Relaxed crystal structures

ScSeI (Pmmn), relaxed in r2SCAN+D4:
{"group": "Pmmn", "origin": 2, "cell": {"a": 3.968, "b": 5.348, "c": 8.874}, "sites": [["Sc", "2a", 0.25, 0.25, 0.1167], ["Se", "2b", 0.25, 0.75, 0.0896], ["I", "2b", 0.25, 0.75, 0.6477]]}

ScSF (C2/m), relaxed in r2SCAN+D4:
{"group": "C2/m", "cell": {"a": 13.801, "b": 3.662, "c": 9.339, "beta": 116.34}, "sites": [["Sc", "4i", 0.3005, 0, 0.6997], ["Sc", "4i", 0.376, 0, 0.1548], ["S", "4i", 0.8361, 0, 0.9311], ["S", "4i", 0.8879, 0, 0.3399], ["F", "4i", 0.7925, 0, 0.5908], ["F", "4i", 0.4628, 0, 0.7763]]}

ScOI (P21/c), relaxed in r2SCAN:
{"group": "P2_1/c", "cell": {"a": 10.72, "b": 3.954, "c": 7.232, "beta": 112.22}, "sites": [["Sc", "4e", 0.0925, 0.2477, 0.1771], ["O", "4e", 0.0162, 0.7444, 0.1341], ["I", "4e", 0.3097, 0.046, 0.0483]]}
